Relaxed structures from a DFT study of an adatom of Cr on free-standing monolayer 2H-MoS2

They can include metastable forms and reference structures, such as a clean host or a free molecule. Learned potentials proposed many of the starting structures, and made any amorphous part.

A slab (CrMo36S72, charge -1, net moment 7 μB), relaxed in r2SCAN+rVV10:
109
Lattice="19.0338 0 0 -9.5169 16.4837 0 0 0 19" pbc="T T F"
S 7.931 4.577 7.149
S 6.345 7.324 7.149
S 9.516 7.325 7.15
S 0.001 1.821 7.189
S 3.173 1.829 7.166
S 6.347 1.831 7.153
S 9.518 1.832 7.15
S 12.69 1.832 7.154
S 15.863 1.832 7.166
S -1.588 4.571 7.161
S 1.588 4.571 7.16
S 4.759 4.578 7.152
S 11.104 4.578 7.15
S 14.274 4.579 7.153
S -3.172 7.325 7.151
S -0.001 7.323 7.153
S 3.171 7.324 7.15
S 12.688 7.325 7.15
S -4.76 10.075 7.152
S -1.588 10.073 7.151
S 1.586 10.073 7.151
S 4.758 10.074 7.151
S 7.93 10.071 7.153
S 11.102 10.072 7.153
S -6.352 12.822 7.161
S -3.175 12.822 7.154
S 0 12.822 7.151
S 3.175 12.822 7.154
S 6.352 12.822 7.16
S 9.516 12.82 7.166
S -7.939 15.573 7.189
S -4.763 15.572 7.16
S -1.586 15.567 7.152
S 1.589 15.568 7.152
S 4.765 15.574 7.162
S 7.942 15.573 7.19
Mo 0.002 0.001 8.75
Mo 3.181 0.005 8.724
Mo 6.35 0 8.708
Mo 9.518 -0.001 8.705
Mo 12.687 0.002 8.709
Mo 15.856 0.007 8.724
Mo 7.933 2.747 8.704
Mo 11.103 2.748 8.705
Mo 1.597 2.75 8.724
Mo 4.768 2.751 8.71
Mo 14.269 2.751 8.711
Mo 17.439 2.751 8.724
Mo -3.176 5.497 8.708
Mo 0 5.494 8.711
Mo 3.176 5.497 8.707
Mo 6.346 5.494 8.704
Mo 9.517 5.493 8.703
Mo 12.688 5.495 8.705
Mo -4.759 8.242 8.704
Mo -1.587 8.242 8.705
Mo 1.586 8.242 8.704
Mo 4.758 8.241 8.703
Mo 7.93 8.239 8.704
Mo 11.102 8.239 8.705
Mo -3.173 10.988 8.706
Mo 0 10.989 8.704
Mo 3.172 10.988 8.705
Mo 6.343 10.984 8.707
Mo 9.516 10.979 8.71
Mo 12.689 10.984 8.708
Mo -4.76 13.736 8.712
Mo -1.585 13.736 8.706
Mo 1.586 13.737 8.705
Mo 4.76 13.737 8.712
Mo 7.933 13.725 8.724
Mo 11.099 13.725 8.724
S 3.189 1.839 10.278
S 6.354 1.833 10.262
S 9.518 1.832 10.259
S 12.683 1.833 10.262
S 15.848 1.841 10.279
S 0.002 1.878 10.32
S -1.592 4.593 10.269
S 1.594 4.593 10.268
S 4.764 4.584 10.261
S 7.932 4.578 10.257
S 11.102 4.579 10.258
S 14.27 4.585 10.262
S -3.173 7.329 10.259
S -0.001 7.33 10.259
S 3.172 7.328 10.258
S 6.345 7.324 10.257
S 9.516 7.324 10.258
S 12.687 7.325 10.258
S -4.757 10.071 10.26
S -1.587 10.073 10.258
S 1.586 10.073 10.258
S 4.755 10.07 10.258
S 7.928 10.064 10.261
S 11.104 10.065 10.262
S -6.337 12.807 10.269
S -3.169 12.819 10.26
S 0 12.82 10.259
S 3.17 12.818 10.26
S 6.336 12.807 10.268
S 9.515 12.802 10.279
S -7.89 15.544 10.32
S 7.893 15.544 10.319
S -4.742 15.566 10.269
S -1.582 15.566 10.26
S 1.585 15.567 10.26
S 4.745 15.567 10.268
Cr 0.003 0 11.851

A slab (CrMo36S72, charge -2, net moment 2 μB), relaxed in r2SCAN+rVV10:
109
Lattice="19.0338 0 0 -9.5169 16.4837 0 0 0 19" pbc="T T F"
S 3.16 1.826 7.422
S 6.338 1.826 7.384
S 9.518 1.828 7.375
S 12.695 1.828 7.385
S 15.872 1.826 7.424
S -1.581 4.563 7.409
S 1.58 4.561 7.409
S 4.752 4.578 7.388
S 7.927 4.581 7.374
S 11.107 4.579 7.375
S 14.284 4.578 7.39
S -3.17 7.326 7.395
S 0.001 7.321 7.398
S 3.17 7.327 7.394
S 6.342 7.332 7.388
S 9.518 7.334 7.385
S 12.693 7.333 7.389
S -4.768 10.086 7.409
S -1.591 10.076 7.398
S 1.591 10.075 7.398
S 4.771 10.087 7.409
S 7.931 10.087 7.423
S 11.106 10.084 7.423
S -3.189 12.822 7.408
S 0.001 12.818 7.394
S 3.188 12.824 7.409
S -4.767 15.56 7.422
S -1.591 15.562 7.389
S 1.591 15.56 7.389
S 4.769 15.561 7.424
S -0.001 1.777 7.475
S -6.393 12.847 7.476
S 6.391 12.848 7.475
S 9.519 12.828 7.513
S -7.935 15.564 7.511
S 7.937 15.564 7.515
Mo 6.354 0.002 8.949
Mo 9.517 -0.001 8.934
Mo 7.932 2.748 8.928
Mo 11.102 2.748 8.929
Mo 4.765 2.753 8.949
Mo -3.168 5.496 8.95
Mo 3.171 5.496 8.948
Mo 6.344 5.495 8.933
Mo 9.517 5.493 8.928
Mo 12.69 5.495 8.934
Mo -4.755 8.244 8.95
Mo -1.585 8.242 8.949
Mo 1.586 8.242 8.948
Mo 4.757 8.242 8.949
Mo 7.929 8.234 8.949
Mo 0 10.988 8.948
Mo -1.587 13.733 8.949
Mo 1.586 13.732 8.949
Mo 3.209 0.019 8.994
Mo 12.681 0.003 8.95
Mo 15.823 0.022 8.994
Mo 1.591 2.752 8.986
Mo 14.268 2.752 8.951
Mo 17.441 2.755 8.987
Mo -0.001 5.495 8.959
Mo 11.106 8.232 8.95
Mo 9.52 10.947 8.994
Mo -3.172 10.989 8.959
Mo 3.172 10.989 8.959
Mo 6.343 10.983 8.986
Mo 12.693 10.979 8.987
Mo -4.749 13.737 8.986
Mo 4.749 13.738 8.987
Mo 7.953 13.746 9.064
Mo 11.08 13.752 9.064
Mo 9.522 16.458 9.063
S 6.36 1.839 10.495
S 9.517 1.835 10.481
S 12.672 1.841 10.497
S 3.201 1.866 10.53
S 15.832 1.866 10.531
S -1.589 4.598 10.521
S 1.589 4.595 10.519
S 4.768 4.588 10.495
S 7.933 4.577 10.481
S 11.1 4.576 10.481
S 14.269 4.588 10.496
S -3.17 7.326 10.503
S 0.002 7.331 10.504
S 3.171 7.327 10.502
S 6.342 7.314 10.496
S 9.518 7.308 10.496
S 12.693 7.315 10.496
S 7.916 10.031 10.53
S 11.12 10.029 10.532
S -4.742 10.062 10.521
S -1.582 10.071 10.504
S 1.582 10.069 10.504
S 4.746 10.062 10.519
S -3.155 12.813 10.52
S 0.001 12.819 10.502
S 3.154 12.813 10.52
S -4.712 15.575 10.531
S -1.575 15.57 10.496
S 1.574 15.569 10.496
S 4.714 15.576 10.531
S 0.001 1.853 10.558
S -6.326 12.81 10.557
S 6.325 12.808 10.559
S 9.518 12.656 10.733
S -7.787 15.649 10.732
S 7.788 15.65 10.732
Cr 9.516 14.652 11.626

A slab (CrMo36S72, charge -2, net moment 4 μB), relaxed in r2SCAN+rVV10:
109
Lattice="19.0338 0 0 -9.5169 16.4837 0 0 0 19" pbc="T T F"
S 0 1.814 7.133
S 3.172 1.831 7.108
S 6.344 1.831 7.096
S 9.517 1.83 7.091
S 12.69 1.831 7.096
S 15.863 1.831 7.109
S -1.584 4.571 7.11
S 1.584 4.571 7.11
S 4.757 4.58 7.097
S 7.93 4.579 7.091
S 11.104 4.579 7.091
S 14.278 4.58 7.097
S -3.171 7.326 7.102
S 0 7.324 7.104
S 3.171 7.326 7.102
S 6.343 7.327 7.097
S 9.517 7.327 7.096
S 12.692 7.327 7.097
S -4.764 10.079 7.11
S -1.588 10.074 7.104
S 1.588 10.074 7.104
S 4.764 10.079 7.109
S 7.931 10.075 7.108
S 11.103 10.074 7.108
S -6.359 12.829 7.133
S -3.18 12.823 7.109
S 0 12.819 7.101
S 3.18 12.823 7.109
S 6.359 12.829 7.132
S 9.517 12.829 7.148
S -7.938 15.564 7.148
S -4.759 15.567 7.108
S -1.586 15.565 7.097
S 1.587 15.565 7.097
S 4.76 15.567 7.108
S 7.938 15.563 7.148
Mo 9.517 0.001 8.645
Mo 7.933 2.748 8.643
Mo 11.102 2.748 8.643
Mo 6.346 5.494 8.646
Mo 9.517 5.492 8.643
Mo 12.689 5.494 8.646
Mo 0.001 0.001 8.705
Mo 3.189 0.009 8.661
Mo 6.351 0.001 8.651
Mo 12.684 0.001 8.651
Mo 15.846 0.009 8.661
Mo 1.591 2.745 8.669
Mo 17.444 2.745 8.669
Mo 4.763 2.752 8.651
Mo 14.271 2.751 8.651
Mo -3.173 5.495 8.653
Mo 0 5.494 8.658
Mo 3.174 5.495 8.653
Mo -4.758 8.241 8.653
Mo -1.586 8.242 8.654
Mo 1.586 8.242 8.654
Mo 4.759 8.241 8.653
Mo 7.929 8.236 8.651
Mo 11.105 8.236 8.651
Mo -3.172 10.989 8.658
Mo 0 10.989 8.654
Mo 3.173 10.989 8.658
Mo 6.349 10.986 8.669
Mo 9.517 10.971 8.661
Mo 12.686 10.986 8.669
Mo -7.928 13.736 8.705
Mo -4.758 13.741 8.669
Mo -1.585 13.737 8.653
Mo 1.586 13.737 8.653
Mo 4.758 13.741 8.669
Mo 7.928 13.735 8.705
S 3.189 1.843 10.215
S 6.352 1.836 10.198
S 9.517 1.834 10.195
S 12.682 1.836 10.199
S 15.845 1.843 10.215
S 0.001 1.851 10.236
S -1.589 4.584 10.21
S 1.59 4.584 10.21
S 4.764 4.582 10.202
S 7.933 4.577 10.195
S 11.101 4.577 10.195
S 14.271 4.582 10.202
S -3.172 7.326 10.204
S 0 7.328 10.206
S 3.173 7.326 10.204
S 6.344 7.32 10.201
S 9.517 7.317 10.199
S 12.69 7.32 10.202
S -4.755 10.067 10.21
S -1.584 10.072 10.206
S 1.585 10.072 10.206
S 4.756 10.067 10.21
S 7.929 10.053 10.215
S 11.105 10.053 10.215
S -6.327 12.811 10.236
S -3.165 12.821 10.21
S 0 12.821 10.204
S 3.166 12.821 10.21
S 6.327 12.81 10.236
S -4.74 15.576 10.215
S -1.58 15.57 10.201
S 1.581 15.57 10.201
S 4.74 15.576 10.215
S 9.516 12.789 10.265
S -7.902 15.584 10.265
S 7.903 15.583 10.265
Cr 9.523 14.656 11.909

A slab (CrMo36S72, charge -2, net moment 6 μB), relaxed in r2SCAN+rVV10:
109
Lattice="19.0338 0 0 -9.5169 16.4837 0 0 0 19" pbc="T T F"
S 0 1.814 7.14
S 3.172 1.83 7.113
S 6.344 1.831 7.1
S 9.518 1.83 7.095
S 12.691 1.831 7.1
S 15.863 1.83 7.113
S -1.583 4.57 7.114
S 1.584 4.57 7.114
S 4.756 4.58 7.101
S 7.93 4.58 7.095
S 11.105 4.58 7.095
S 14.279 4.58 7.101
S -3.17 7.327 7.106
S 0.001 7.323 7.108
S 3.172 7.327 7.106
S 6.343 7.328 7.101
S 9.518 7.328 7.1
S 12.692 7.328 7.101
S -4.763 10.079 7.114
S -1.587 10.074 7.108
S 1.589 10.074 7.108
S 4.765 10.08 7.114
S 7.931 10.075 7.114
S 11.104 10.075 7.114
S -6.36 12.83 7.14
S -3.18 12.822 7.114
S 0.001 12.819 7.106
S 3.181 12.822 7.114
S 6.361 12.83 7.139
S -4.759 15.567 7.113
S -1.586 15.565 7.101
S 1.587 15.565 7.101
S 4.761 15.568 7.113
S 9.518 12.83 7.155
S -7.938 15.563 7.156
S 7.939 15.563 7.155
Mo 9.517 0.001 8.649
Mo 7.933 2.748 8.646
Mo 11.102 2.749 8.647
Mo 6.346 5.495 8.649
Mo 9.518 5.493 8.647
Mo 12.689 5.495 8.65
Mo 0 0.002 8.713
Mo 3.191 0.01 8.666
Mo 6.351 0.001 8.655
Mo 12.684 0.001 8.655
Mo 15.845 0.01 8.667
Mo 1.592 2.745 8.675
Mo 17.442 2.745 8.675
Mo 4.763 2.752 8.655
Mo 14.272 2.752 8.656
Mo -3.172 5.495 8.657
Mo 0.001 5.494 8.663
Mo 3.174 5.495 8.657
Mo -4.758 8.241 8.658
Mo -1.585 8.242 8.658
Mo 1.586 8.242 8.658
Mo 4.759 8.241 8.657
Mo 7.929 8.236 8.655
Mo 11.106 8.236 8.656
Mo -3.171 10.989 8.663
Mo 0.001 10.989 8.658
Mo 3.173 10.989 8.663
Mo 6.348 10.987 8.675
Mo 9.518 10.97 8.667
Mo 12.688 10.987 8.675
Mo -7.929 13.735 8.713
Mo -4.756 13.74 8.675
Mo -1.585 13.737 8.657
Mo 1.586 13.736 8.657
Mo 4.757 13.742 8.674
Mo 7.93 13.735 8.713
S 3.191 1.844 10.22
S 6.353 1.836 10.202
S 9.517 1.834 10.199
S 12.682 1.836 10.203
S 15.844 1.844 10.221
S 0.001 1.852 10.242
S -1.589 4.585 10.215
S 1.591 4.585 10.215
S 4.764 4.582 10.206
S 7.933 4.578 10.199
S 11.102 4.578 10.199
S 14.271 4.583 10.206
S -3.172 7.326 10.209
S 0.001 7.328 10.211
S 3.173 7.326 10.208
S 6.345 7.32 10.206
S 9.518 7.317 10.203
S 12.691 7.32 10.206
S -4.753 10.067 10.215
S -1.583 10.072 10.211
S 1.585 10.072 10.211
S 4.755 10.067 10.215
S 7.929 10.053 10.22
S 11.107 10.053 10.22
S -6.326 12.811 10.242
S -3.164 12.82 10.215
S 0.001 12.821 10.208
S 3.166 12.82 10.215
S 6.327 12.811 10.242
S -4.738 15.576 10.22
S -1.58 15.57 10.206
S 1.581 15.57 10.206
S 4.739 15.576 10.221
S 9.518 12.787 10.275
S -7.9 15.585 10.273
S 7.901 15.585 10.274
Cr 9.516 14.657 11.905

A slab (CrMo36S72, charge -2, net moment 8 μB), relaxed in r2SCAN+rVV10:
109
Lattice="19.0338 0 0 -9.5169 16.4837 0 0 0 19" pbc="T T F"
S 9.517 1.831 7.147
S 7.93 4.578 7.147
S 11.103 4.578 7.147
S 3.172 7.323 7.15
S 6.345 7.325 7.147
S 9.516 7.326 7.147
S 12.688 7.325 7.147
S -4.761 10.074 7.15
S -1.588 10.072 7.148
S 1.586 10.072 7.147
S 0 12.821 7.147
S -1.588 15.568 7.149
S 1.588 15.568 7.15
S 0 1.816 7.205
S 3.171 1.83 7.174
S 6.343 1.832 7.154
S 12.692 1.831 7.154
S 15.864 1.83 7.174
S -1.587 4.569 7.166
S 1.586 4.569 7.166
S 4.758 4.576 7.154
S 14.276 4.576 7.154
S -3.173 7.323 7.15
S -0.001 7.32 7.153
S 4.76 10.074 7.15
S 7.932 10.074 7.154
S 11.101 10.074 7.154
S -6.353 12.824 7.166
S -3.178 12.823 7.153
S 3.177 12.823 7.153
S 6.352 12.824 7.166
S 9.517 12.822 7.174
S -7.944 15.575 7.205
S -4.766 15.573 7.165
S 4.767 15.572 7.166
S 7.944 15.575 7.205
Mo 3.182 0.008 8.732
Mo 6.35 0.001 8.707
Mo 9.517 -0.001 8.699
Mo 12.685 0.001 8.707
Mo 15.852 0.006 8.732
Mo 7.933 2.747 8.7
Mo 11.102 2.747 8.7
Mo 1.598 2.751 8.732
Mo 4.766 2.751 8.712
Mo 14.268 2.751 8.712
Mo 17.437 2.751 8.732
Mo 0 5.495 8.713
Mo 3.176 5.497 8.707
Mo 6.346 5.495 8.7
Mo 9.517 5.494 8.697
Mo 12.687 5.495 8.7
Mo 15.857 5.497 8.707
Mo -4.759 8.241 8.699
Mo -1.587 8.242 8.7
Mo 1.586 8.242 8.7
Mo 4.758 8.241 8.699
Mo 7.93 8.239 8.7
Mo 11.102 8.239 8.7
Mo -3.173 10.988 8.7
Mo -0.001 10.988 8.697
Mo 3.171 10.988 8.7
Mo 6.344 10.984 8.707
Mo 9.517 10.98 8.712
Mo 12.689 10.984 8.707
Mo -4.759 13.736 8.713
Mo -1.586 13.736 8.7
Mo 1.585 13.736 8.7
Mo 4.758 13.736 8.713
Mo 7.932 13.724 8.732
Mo 11.102 13.724 8.732
Mo 0 -0.001 8.767
S 7.933 4.579 10.25
S -1.585 10.074 10.25
S 0 12.818 10.25
S 3.191 1.842 10.282
S 6.355 1.834 10.258
S 9.517 1.831 10.251
S 12.68 1.834 10.258
S 15.843 1.842 10.282
S 0.001 1.882 10.326
S -1.594 4.597 10.269
S 1.594 4.597 10.269
S 4.766 4.585 10.258
S 11.101 4.579 10.25
S 14.268 4.585 10.258
S -3.174 7.331 10.253
S -0.001 7.332 10.255
S 3.173 7.331 10.253
S 6.345 7.325 10.251
S 9.516 7.322 10.25
S 12.688 7.325 10.251
S -4.755 10.069 10.253
S 1.584 10.074 10.25
S 4.754 10.069 10.253
S 7.928 10.063 10.258
S 11.105 10.063 10.258
S -6.332 12.804 10.269
S -3.167 12.817 10.255
S 3.166 12.817 10.255
S 6.332 12.804 10.269
S 9.517 12.799 10.282
S -7.886 15.542 10.326
S 7.886 15.541 10.326
S -4.738 15.565 10.269
S -1.58 15.566 10.253
S 1.581 15.566 10.253
S 4.739 15.564 10.269
Cr 0 -0.001 11.853

A slab (CrMo36S72, charge +1, net moment 5 μB), relaxed in rev-vdW-DF2:
109
Lattice="19.0201 0 0 -9.5101 16.4719 0 0 0 19" pbc="T T F"
S 3.17 1.83 7.234
S 6.338 1.832 7.214
S 9.51 1.832 7.205
S 12.682 1.832 7.214
S 15.85 1.83 7.235
S -1.587 4.567 7.225
S 1.587 4.567 7.225
S 4.756 4.572 7.214
S 7.926 4.575 7.205
S 11.095 4.575 7.205
S 14.264 4.572 7.214
S -3.171 7.318 7.207
S 0 7.313 7.21
S 3.172 7.318 7.207
S 6.342 7.319 7.205
S 9.51 7.32 7.205
S 12.678 7.319 7.205
S -4.758 10.066 7.207
S -1.586 10.065 7.203
S 1.587 10.065 7.203
S 4.758 10.066 7.207
S 7.929 10.066 7.214
S 11.092 10.066 7.214
S -6.348 12.813 7.225
S -3.176 12.815 7.21
S 0 12.813 7.203
S 3.177 12.815 7.21
S 6.349 12.813 7.225
S 9.51 12.811 7.234
S -4.761 15.562 7.225
S -1.586 15.559 7.207
S 1.587 15.559 7.207
S 4.761 15.563 7.225
S 0 1.818 7.273
S -7.935 15.562 7.272
S 7.935 15.562 7.273
Mo 0 -0.001 8.844
Mo 3.186 0.01 8.812
Mo 6.347 0.002 8.783
Mo 9.51 0.002 8.774
Mo 12.674 0.002 8.783
Mo 15.834 0.01 8.813
Mo 4.763 2.749 8.793
Mo 7.928 2.748 8.776
Mo 11.092 2.748 8.776
Mo 14.258 2.749 8.793
Mo 1.602 2.754 8.813
Mo 17.419 2.754 8.813
Mo 0 5.49 8.789
Mo 3.176 5.494 8.783
Mo 6.344 5.491 8.776
Mo 9.51 5.49 8.773
Mo 12.677 5.491 8.776
Mo 15.845 5.494 8.783
Mo -1.586 8.235 8.774
Mo 1.586 8.235 8.774
Mo 4.757 8.234 8.774
Mo 7.926 8.232 8.776
Mo 11.095 8.232 8.776
Mo 14.264 8.234 8.774
Mo -3.17 10.98 8.774
Mo 0 10.981 8.77
Mo 3.171 10.98 8.774
Mo 6.339 10.974 8.783
Mo 9.51 10.972 8.793
Mo 12.681 10.974 8.783
Mo -4.755 13.726 8.788
Mo -1.584 13.727 8.774
Mo 1.585 13.727 8.774
Mo 4.756 13.726 8.789
Mo 7.926 13.707 8.813
Mo 11.095 13.707 8.813
S 9.51 1.831 10.344
S 7.929 4.577 10.344
S 11.091 4.577 10.344
S -3.173 7.328 10.345
S 0 7.328 10.346
S 3.173 7.328 10.345
S 6.341 7.32 10.344
S 9.51 7.316 10.344
S 12.679 7.32 10.344
S -4.749 10.059 10.345
S -1.583 10.066 10.34
S 1.584 10.066 10.34
S 4.75 10.059 10.345
S -3.163 12.807 10.346
S 0 12.809 10.34
S 3.163 12.807 10.346
S -1.577 15.555 10.345
S 1.577 15.555 10.345
S 3.193 1.843 10.374
S 6.355 1.833 10.352
S 12.666 1.833 10.353
S 15.828 1.843 10.375
S 0 1.904 10.41
S -1.596 4.601 10.362
S 1.597 4.601 10.362
S 4.765 4.586 10.352
S 14.255 4.586 10.352
S 7.921 10.052 10.352
S 11.1 10.052 10.352
S -6.323 12.788 10.362
S 6.324 12.788 10.362
S 9.51 12.785 10.375
S -7.86 15.519 10.41
S 7.861 15.519 10.41
S -4.727 15.554 10.362
S 4.727 15.553 10.362
Cr -0.001 0 11.797

A slab (CrMo36S72, net moment 6 μB), relaxed in rev-vdW-DF2:
109
Lattice="19.0201 0 0 -9.5101 16.4719 0 0 0 19" pbc="T T F"
S 9.511 1.83 7.146
S 7.925 4.574 7.145
S 11.096 4.575 7.146
S -3.17 7.319 7.149
S 3.17 7.318 7.148
S 6.34 7.32 7.145
S 9.51 7.32 7.145
S 12.68 7.321 7.147
S -4.757 10.067 7.149
S -1.586 10.066 7.147
S 1.586 10.066 7.146
S 4.757 10.067 7.148
S 0 12.813 7.147
S -1.586 15.557 7.149
S 1.588 15.558 7.149
S 0.001 1.817 7.193
S 3.169 1.828 7.167
S 6.339 1.83 7.152
S 12.684 1.832 7.153
S 15.854 1.83 7.168
S -1.585 4.567 7.163
S 1.586 4.566 7.162
S 4.755 4.572 7.151
S 14.266 4.573 7.153
S 0 7.316 7.151
S 7.927 10.067 7.151
S 11.093 10.067 7.152
S -6.348 12.815 7.163
S -3.175 12.814 7.152
S 3.175 12.815 7.151
S 6.348 12.816 7.162
S 9.51 12.813 7.167
S -7.936 15.562 7.193
S -4.762 15.561 7.163
S 4.764 15.563 7.163
S 7.938 15.564 7.193
Mo 3.177 0.007 8.742
Mo 6.345 0.001 8.722
Mo 9.511 0 8.715
Mo 12.678 0.002 8.722
Mo 15.846 0.009 8.742
Mo 1.597 2.746 8.742
Mo 4.761 2.748 8.724
Mo 7.928 2.746 8.715
Mo 11.094 2.746 8.716
Mo 14.261 2.749 8.726
Mo 17.426 2.747 8.743
Mo -3.173 5.494 8.722
Mo 0.001 5.491 8.727
Mo 3.174 5.493 8.72
Mo 6.342 5.491 8.714
Mo 9.51 5.49 8.713
Mo 12.678 5.492 8.716
Mo -4.756 8.236 8.716
Mo -1.585 8.237 8.716
Mo 1.585 8.237 8.715
Mo 4.756 8.235 8.714
Mo 7.925 8.233 8.715
Mo 11.095 8.233 8.716
Mo -3.17 10.981 8.716
Mo 0 10.981 8.714
Mo 3.17 10.981 8.715
Mo 6.34 10.977 8.72
Mo 9.509 10.974 8.725
Mo 12.68 10.976 8.722
Mo -4.756 13.726 8.727
Mo -1.584 13.726 8.716
Mo 1.585 13.727 8.716
Mo 4.756 13.727 8.726
Mo 7.929 13.717 8.741
Mo 11.091 13.716 8.742
Mo 0.001 0 8.768
S 3.189 1.839 10.311
S 6.349 1.833 10.289
S 9.511 1.831 10.284
S 12.673 1.833 10.289
S 15.834 1.841 10.312
S -1.59 4.593 10.299
S 1.592 4.592 10.298
S 4.763 4.581 10.288
S 7.927 4.576 10.282
S 11.093 4.577 10.283
S 14.258 4.582 10.29
S -3.171 7.326 10.286
S 0.001 7.327 10.287
S 3.172 7.325 10.284
S 6.34 7.32 10.283
S 9.509 7.317 10.282
S 12.679 7.32 10.284
S -4.752 10.063 10.286
S -1.584 10.067 10.283
S 1.584 10.067 10.282
S 4.752 10.063 10.284
S 7.923 10.056 10.288
S 11.096 10.056 10.289
S -6.33 12.797 10.299
S -3.165 12.809 10.287
S 0.001 12.81 10.283
S 3.166 12.809 10.286
S 6.329 12.798 10.297
S 9.509 12.79 10.311
S -4.737 15.553 10.298
S -1.58 15.555 10.285
S 1.582 15.556 10.285
S 4.74 15.554 10.298
S 0.002 1.876 10.359
S -7.885 15.533 10.358
S 7.887 15.534 10.358
Cr 0.001 -0.001 11.855
